Relaxed structures: P42/mnm SnO2(100) on P42/m PdS(110)

4 cells of SnO2(100) on 1 of PdS(110), with [001] along [001]; the film is strained by +3.2% and −4.0% in the plane and +0.9% along its normal. The learned potential PET-MAD placed the film on the substrate, for up to three pairs of terminations. DFT then relaxed up to 6 Å on each side of the interface, with the rest of the substrate held and the rest of the film rigid, and the same atoms of each slab alone.

The interface (64 O, 40 Pd, 40 S and 32 Sn atoms), relaxed in r2SCAN+rVV10:
176
Lattice="6.6154 0 0 0 9.1186 0 0 0 56" pbc="T T F"
S 1.57 5.088 6.618
S 5.042 5.089 6.62
Pd 0 6.391 7.641
Pd 6.613 3.591 7.663
Pd 3.306 5.82 7.991
S 1.782 2.259 8.252
S 4.829 2.256 8.251
Pd 1.551 0.109 8.968
Pd 5.061 0.109 8.969
S 1.702 6.943 9.355
S 4.913 6.941 9.352
Pd 3.307 3.315 9.706
Pd 6.615 5.561 10.238
Pd 6.615 2.309 11.132
S 1.547 4.033 11.123
S 5.066 4.033 11.121
Pd 3.308 6.835 11.128
S 1.503 0.569 11.202
S 5.111 0.567 11.203
Pd 0 8.156 12.171
Pd 3.308 1.248 12.456
S 1.793 6.844 12.898
S 4.823 6.844 12.898
Pd 1.654 4.559 13.419
Pd 4.962 4.559 13.419
S 1.793 2.275 13.94
S 4.823 2.275 13.94
Pd 3.308 7.87 14.381
Pd 0 0.963 14.667
Pd 3.308 2.28 15.698
S 1.515 5.08 15.703
S 5.1 5.08 15.703
Pd 0 6.839 15.698
S 1.515 8.598 15.694
S 5.1 8.598 15.694
Pd 0 3.597 16.73
Pd 3.308 5.808 17.015
S 1.793 2.284 17.457
S 4.823 2.284 17.457
Pd 1.654 0 17.978
Pd 4.962 0 17.978
S 1.793 6.834 18.499
S 4.823 6.834 18.499
Pd 3.308 3.311 18.941
Pd 0 5.522 19.226
S 1.515 0.521 20.262
S 5.1 0.521 20.262
Pd 0 2.28 20.258
S 1.515 4.038 20.253
S 5.1 4.038 20.253
Pd 3.308 6.839 20.258
Pd 0 8.156 21.289
Pd 3.308 1.248 21.575
S 1.793 6.844 22.017
S 4.823 6.844 22.017
Pd 1.654 4.559 22.537
Pd 4.962 4.559 22.537
S 1.793 2.275 23.058
S 4.823 2.275 23.058
Pd 3.308 7.87 23.5
Pd 0 0.949 23.74
S 1.516 5.062 24.814
S 5.099 5.062 24.814
Pd 0 6.828 24.81
S 1.508 8.595 24.756
S 5.107 8.596 24.756
Pd 3.308 2.286 24.857
Pd 0 3.615 25.905
Pd 3.307 5.877 26.078
S 1.749 2.229 26.62
S 4.866 2.229 26.62
Pd 1.587 9.099 27.004
Pd 5.028 9.099 27.004
S 1.691 6.852 27.531
S 4.923 6.852 27.531
Pd 3.307 3.032 28.156
Pd 6.615 5.463 28.317
Pd 3.307 5.784 28.775
S 1.63 4.155 29.403
S 4.984 4.155 29.403
O 3.307 1.45 30.379
O 6.614 1.452 30.391
O 6.614 6.521 30.71
O 3.307 6.571 30.736
Sn 1.649 0.991 31.509
Sn 4.965 0.991 31.509
Sn 1.626 5.622 31.574
Sn 4.987 5.622 31.574
O 3.307 4.599 32.399
O 6.614 4.587 32.437
O 3.307 0.033 32.461
O 6.614 0.039 32.478
O 1.655 2.365 32.984
O 4.958 2.365 32.984
O 1.657 6.893 33.135
O 4.956 6.893 33.135
Sn 3.307 3.266 33.931
Sn 6.614 3.253 33.944
Sn 3.307 7.824 33.989
Sn 6.614 7.818 33.986
O 1.655 4.143 34.864
O 4.959 4.143 34.864
O 1.652 8.712 34.898
O 4.961 8.712 34.898
O 3.307 1.866 35.407
O 6.614 1.863 35.413
O 3.307 6.427 35.453
O 6.614 6.426 35.452
Sn 1.653 0.985 36.352
Sn 4.961 0.985 36.352
Sn 1.653 5.544 36.352
Sn 4.961 5.544 36.352
O 3.306 0.137 37.305
O 6.614 0.137 37.305
O 3.306 4.696 37.305
O 6.614 4.696 37.305
O 1.654 2.418 37.793
O 4.962 2.418 37.793
O 1.654 6.977 37.793
O 4.962 6.977 37.793
Sn 0 3.264 38.748
Sn 3.308 3.264 38.748
Sn 0 7.823 38.748
Sn 3.308 7.823 38.748
O 1.655 4.114 39.7
O 4.963 4.114 39.7
O 1.655 8.673 39.7
O 4.963 8.673 39.7
O 3.307 1.832 40.191
O 6.614 1.832 40.191
O 3.307 6.392 40.191
O 6.614 6.392 40.191
Sn 1.653 0.985 41.146
Sn 4.961 0.985 41.146
Sn 1.653 5.544 41.146
Sn 4.961 5.544 41.146
O 3.306 0.137 42.099
O 6.614 0.137 42.099
O 3.306 4.696 42.099
O 6.614 4.696 42.099
O 1.654 2.418 42.587
O 4.962 2.418 42.587
O 1.654 6.977 42.587
O 4.962 6.977 42.587
Sn 0 3.264 43.541
Sn 3.308 3.264 43.541
Sn 0 7.823 43.541
Sn 3.308 7.823 43.541
O 1.655 4.152 44.452
O 4.963 4.152 44.452
O 1.655 8.711 44.452
O 4.963 8.711 44.452
O 3.306 1.875 45.024
O 6.614 1.875 45.024
O 3.306 6.434 45.024
O 6.614 6.434 45.024
Sn 1.652 0.976 45.935
Sn 4.96 0.976 45.935
Sn 1.652 5.536 45.935
Sn 4.96 5.536 45.935
O 3.306 0.041 46.811
O 6.614 0.041 46.811
O 3.306 4.601 46.811
O 6.614 4.601 46.811
O 1.654 2.253 47.5
O 4.962 2.253 47.5
O 1.654 6.812 47.5
O 4.962 6.812 47.5
Sn 3.306 3.329 48.372
Sn 6.614 3.329 48.372
Sn 3.306 7.888 48.372
Sn 6.614 7.888 48.372
O 1.653 3.928 49.378
O 4.961 3.928 49.378
O 1.653 8.487 49.378
O 4.961 8.487 49.378

The strained slab of P42/mnm SnO2(100) alone (64 O and 32 Sn atoms), relaxed in r2SCAN+rVV10:
96
Lattice="6.6154 0 0 0 9.1186 0 0 0 32" pbc="T T F"
O -0.001 1.665 6.577
O 3.307 1.665 6.577
O -0.001 6.223 6.577
O 3.307 6.224 6.578
Sn 1.653 1.057 7.58
Sn 4.961 1.057 7.58
Sn 1.653 5.616 7.58
Sn 4.961 5.616 7.581
O 0 4.537 8.45
O 3.307 4.537 8.45
O 3.307 9.097 8.45
O 0 9.097 8.45
O 1.653 2.324 9.136
O 4.961 2.323 9.136
O 1.653 6.883 9.136
O 4.961 6.883 9.136
Sn -0.001 3.262 10.016
Sn 3.307 3.262 10.016
Sn -0.001 7.821 10.016
Sn 3.307 7.821 10.016
O 1.653 4.159 10.926
O 4.961 4.159 10.926
O 1.653 8.718 10.926
O 4.961 8.718 10.926
O 3.307 1.875 11.491
O 6.614 1.874 11.491
O 3.307 6.434 11.491
O 6.614 6.434 11.491
Sn 1.653 0.988 12.406
Sn 4.96 0.988 12.406
Sn 1.653 5.548 12.406
Sn 4.96 5.548 12.406
O 3.306 0.141 13.36
O 6.613 0.141 13.36
O 3.306 4.7 13.36
O 6.613 4.7 13.36
O 1.654 2.421 13.848
O 4.962 2.421 13.848
O 1.654 6.981 13.848
O 4.962 6.981 13.848
Sn 0 3.268 14.802
Sn 3.308 3.268 14.802
Sn 0 7.827 14.802
Sn 3.308 7.827 14.802
O 1.655 4.117 15.755
O 4.963 4.117 15.755
O 1.655 8.677 15.755
O 4.963 8.677 15.755
O 3.307 1.836 16.246
O 6.614 1.836 16.246
O 3.307 6.396 16.246
O 6.614 6.396 16.246
Sn 1.653 0.988 17.2
Sn 4.96 0.988 17.2
Sn 1.653 5.548 17.2
Sn 4.96 5.548 17.2
O 3.306 0.141 18.153
O 6.613 0.141 18.153
O 3.306 4.7 18.153
O 6.613 4.7 18.153
O 1.654 2.421 18.641
O 4.962 2.421 18.641
O 1.654 6.981 18.641
O 4.962 6.981 18.641
Sn 0 3.268 19.595
Sn 3.308 3.268 19.595
Sn 0 7.827 19.595
Sn 3.308 7.827 19.595
O 1.655 4.155 20.507
O 4.962 4.155 20.507
O 1.655 8.715 20.507
O 4.962 8.715 20.507
O 3.306 1.879 21.078
O 6.614 1.879 21.078
O 3.306 6.438 21.078
O 6.614 6.438 21.078
Sn 1.652 0.98 21.989
Sn 4.96 0.98 21.989
Sn 1.652 5.539 21.989
Sn 4.96 5.539 21.989
O 3.306 0.045 22.866
O 6.613 0.045 22.866
O 3.306 4.604 22.866
O 6.613 4.604 22.866
O 1.654 2.257 23.555
O 4.962 2.257 23.555
O 1.654 6.816 23.555
O 4.962 6.816 23.555
Sn 3.306 3.333 24.426
Sn 6.614 3.333 24.426
Sn 3.306 7.892 24.426
Sn 6.614 7.892 24.426
O 1.653 3.931 25.432
O 4.961 3.931 25.432
O 1.653 8.491 25.432
O 4.961 8.491 25.432
